Relaxed structures: Pm-3m VTc(110) on P-3m1 TiS2(0001)

4 cells of VTc(110) on 5 of TiS2(0001), with [001] along [1-100]; the film is strained by +0.4% and −1.6% in the plane and +0.4% along its normal. The learned potential PET-MAD placed the film on the substrate, for up to three pairs of terminations. DFT then relaxed up to 6 Å on each side of the interface, with the rest of the substrate held and the rest of the film rigid, and the same atoms of each slab alone.

The interface (40 S, 24 Tc, 20 Ti and 24 V atoms), relaxed in r2SCAN+rVV10:
108
Lattice="0 5.9101 0 -8.5304 -2.955 0 0 0 46.08" pbc="T T F"
S -6.826 -1.976 6.796
S -5.12 0.979 6.796
S -1.708 0.979 6.796
S -3.414 3.934 6.796
S -0.002 3.934 6.796
Ti -6.829 -0.013 8.207
Ti -3.417 -0.013 8.207
Ti -5.123 2.942 8.207
Ti -1.711 2.942 8.207
Ti -0.005 5.897 8.207
S -5.12 -0.99 9.612
S -6.826 1.965 9.612
S -3.414 1.965 9.612
S -0.002 1.965 9.612
S -1.708 4.92 9.612
S -6.824 -1.97 12.522
S -5.118 0.985 12.522
S -1.706 0.985 12.522
S -3.412 3.94 12.522
S 0 3.94 12.522
Ti -6.824 0 13.928
Ti -3.412 0 13.928
Ti 0 0 13.928
Ti -5.118 2.955 13.928
Ti -1.706 2.955 13.928
S -5.118 -0.985 15.335
S -6.824 1.97 15.335
S -3.412 1.97 15.335
S 0 1.97 15.335
S -1.706 4.925 15.335
S -6.824 -1.97 18.246
S -5.118 0.985 18.246
S -1.706 0.985 18.246
S -3.412 3.94 18.246
S 0 3.94 18.246
Ti -6.824 0 19.652
Ti -3.412 0 19.652
Ti 0 0 19.652
Ti -5.118 2.955 19.652
Ti -1.706 2.955 19.652
S -5.118 -0.985 21.059
S -6.824 1.97 21.059
S -3.412 1.97 21.059
S 0 1.97 21.059
S -1.706 4.925 21.059
S -6.756 -1.966 23.922
S -8.524 0.995 23.868
S -1.763 0.995 23.919
S -5.068 1.021 23.965
S -3.456 3.977 23.979
Ti 0 0.042 25.14
Ti -6.816 0.034 25.259
Ti -1.706 2.996 25.26
Ti -3.439 0.01 25.397
Ti -5.089 2.951 25.4
S -8.522 -1.012 26.609
S -5.233 -0.946 26.838
S -3.289 2.001 26.844
S -6.91 1.97 26.89
S -1.606 4.927 26.887
V -6.414 0.458 28.773
V -2.178 0.474 28.818
V -6.366 3.427 28.829
V -2.131 3.416 28.776
Tc -0.001 4.951 28.827
Tc -0.006 1.97 28.916
Tc -4.239 -0.95 28.966
Tc -4.299 2.004 28.966
Tc -6.408 -0.986 30.945
V -0.005 0.488 30.947
Tc -6.419 1.968 30.923
Tc -2.132 1.972 30.944
V -0.004 3.469 30.933
Tc -2.118 4.924 30.922
V -4.276 0.497 30.981
V -4.264 3.453 30.98
Tc -4.267 -0.977 33.076
V -6.409 0.494 33.073
V -2.135 0.496 33.073
Tc -4.273 1.978 33.076
Tc -0.005 1.974 33.07
V -2.132 3.449 33.073
V -6.406 3.451 33.074
Tc -0.005 4.93 33.066
Tc -6.403 -0.985 35.2
V -4.271 0.493 35.194
V -0.006 0.493 35.194
Tc -6.403 1.97 35.2
Tc -2.138 1.97 35.2
V -4.271 3.448 35.194
V -0.006 3.448 35.194
Tc -2.138 4.925 35.2
Tc -4.271 -0.986 37.298
V -6.404 0.494 37.315
V -2.139 0.494 37.315
Tc -4.271 1.969 37.298
Tc -0.006 1.969 37.298
V -6.404 3.449 37.315
V -2.139 3.449 37.315
Tc -0.006 4.924 37.298
Tc -6.403 -0.989 39.327
Tc -6.403 1.966 39.327
Tc -2.137 1.966 39.327
Tc -2.137 4.921 39.327
V -4.27 0.486 39.362
V -0.005 0.486 39.362
V -4.27 3.441 39.362
V -0.005 3.441 39.362

The strained slab of Pm-3m VTc(110) alone (24 Tc and 24 V atoms), relaxed in r2SCAN+rVV10:
48
Lattice="0 5.9101 0 -8.5304 -2.955 0 0 0 24" pbc="T T F"
Tc -4.266 -0.976 6.748
Tc -4.266 1.979 6.748
Tc -0.001 1.979 6.748
Tc -0.001 4.934 6.748
V -6.399 0.5 6.772
V -2.133 0.5 6.772
V -6.399 3.455 6.772
V -2.133 3.455 6.772
Tc -6.398 -0.977 8.796
V -4.266 0.501 8.783
V -0.001 0.501 8.783
Tc -6.398 1.978 8.796
Tc -2.133 1.978 8.796
V -4.266 3.456 8.783
V -0.001 3.456 8.783
Tc -2.133 4.933 8.796
Tc -4.266 -0.977 10.919
V -6.399 0.501 10.927
V -2.133 0.501 10.927
Tc -4.266 1.979 10.919
Tc -0.001 1.979 10.919
V -6.399 3.456 10.927
V -2.133 3.456 10.927
Tc -0.001 4.934 10.919
V -4.266 0.501 13.048
V -0.001 0.501 13.048
V -4.266 3.456 13.048
V -0.001 3.456 13.048
Tc -6.398 -0.977 13.054
Tc -6.398 1.978 13.054
Tc -2.133 1.978 13.054
Tc -2.133 4.933 13.054
Tc -4.266 -0.979 15.152
V -6.399 0.502 15.169
V -2.134 0.502 15.169
Tc -4.266 1.976 15.152
Tc -0.001 1.976 15.152
V -6.399 3.457 15.169
V -2.134 3.457 15.169
Tc -0.001 4.931 15.152
Tc -6.398 -0.981 17.181
V -4.265 0.494 17.215
V 0 0.494 17.215
Tc -6.398 1.974 17.181
Tc -2.133 1.974 17.181
V -4.265 3.449 17.215
V 0 3.449 17.215
Tc -2.133 4.929 17.181
